Cubic Cs3SO4H from first principles

This crystal was derived from Cs3SO4F (P-43m; itself a constructed crystal) by replacing F by H.

Method
Our DFT code relaxed the cell in HSE06, with our DFT code's soft PAW datasets, plane waves to 420 eV, Gaussian smearing of 0.02 eV. A copy was also relaxed with r2SCAN (our DFT code) and the machine-learned potential SevenNet-0.

Computing times, on virtual CPUs of a shared AMD EPYC server
Method | k-points | One run
HSE06 (our DFT code) | 5×5×5 | 56 s on 2 CPUs
r2SCAN (our DFT code) | 5×5×5 | 23 s on 1 CPU
MN15-L (VASP) | 5×5×5 | not given
MS2 (VASP) | 5×5×5 | not given
DD-RSH-CAM (our DFT code) | 3×3×3 | 47 s on 1 CPU
HSE06+BSE (VASP) | 4×4×4 | not given
SevenNet-0 | n/a | under 1 s on 1 CPU
One run is the wall time to compute the 9-atom cell from scratch, at fixed geometry with those k-points, plus any analysis of its bands, orbitals and charges, which differs between methods. One run of DD-RSH-CAM (our DFT code) leaves out the run for its permittivity. The time of a method with +BSE in its name includes its semilocal bands and screening, but not the run whose gap it borrows.

The formation energy's elemental references include the S8 molecule.

Structure
data_Cs3SO4H
_symmetry_space_group_name_H-M 'P-43m'
_symmetry_Int_Tables_number 215
_cell_length_a 6.022
_cell_length_b 6.022
_cell_length_c 6.022
_cell_angle_alpha 90
_cell_angle_beta 90
_cell_angle_gamma 90
loop_
_atom_site_label
_atom_site_fract_x
_atom_site_fract_y
_atom_site_fract_z
O1 0.1421 0.1421 0.1421
H1 0.5 0.5 0.5
S1 0 0 0
Cs1 0 0.5 0.5

Properties
Band gap (eV): HSE06 gives 3.86, r2SCAN gives 3.12
Formation energy (eV/atom): HSE06 gives −1.513, r2SCAN gives −1.606, SevenNet-0 gives −1.484
Volume per atom (Å³): HSE06 gives 24.26, r2SCAN gives 23.79, SevenNet-0 gives 25.06
Bulk modulus (GPa): SevenNet-0 gives 19
Harmonic-mean electron mass (m_e): r2SCAN gives 0.535
Harmonic-mean hole mass (m_e): r2SCAN gives 0.59

In HSE06 the gap is indirect. The hybrid DD-RSH-CAM in our DFT code disagrees on the band gap, giving 5.79 eV. MN15-L typically makes a semiconductor's gap 0.5 eV too narrow. MN15-L in the program VASP disagrees on the band gap, giving 1.58 eV. Excitons were added by the Bethe-Salpeter equation (HSE06+BSE, in VASP), on PBEsol bands moved rigidly to the gap of HSE06. The equation's k-mesh and limited bands can put its refractive index 5% off, or 10% near the absorption edge. HSE06's gap is often 1 to 3 eV too narrow in a wide-gap crystal, and about 1 eV in a thin film, which puts the excitons too low by as much, and an index up to 15% too high. In HSE06+BSE, the mean refractive index at 589 nm is 1.81.

Stability
At 0 K, HSE06 finds no imaginary vibration at the zone centre, though PBEsol in our DFT code finds a vibration that is very soft or unstable.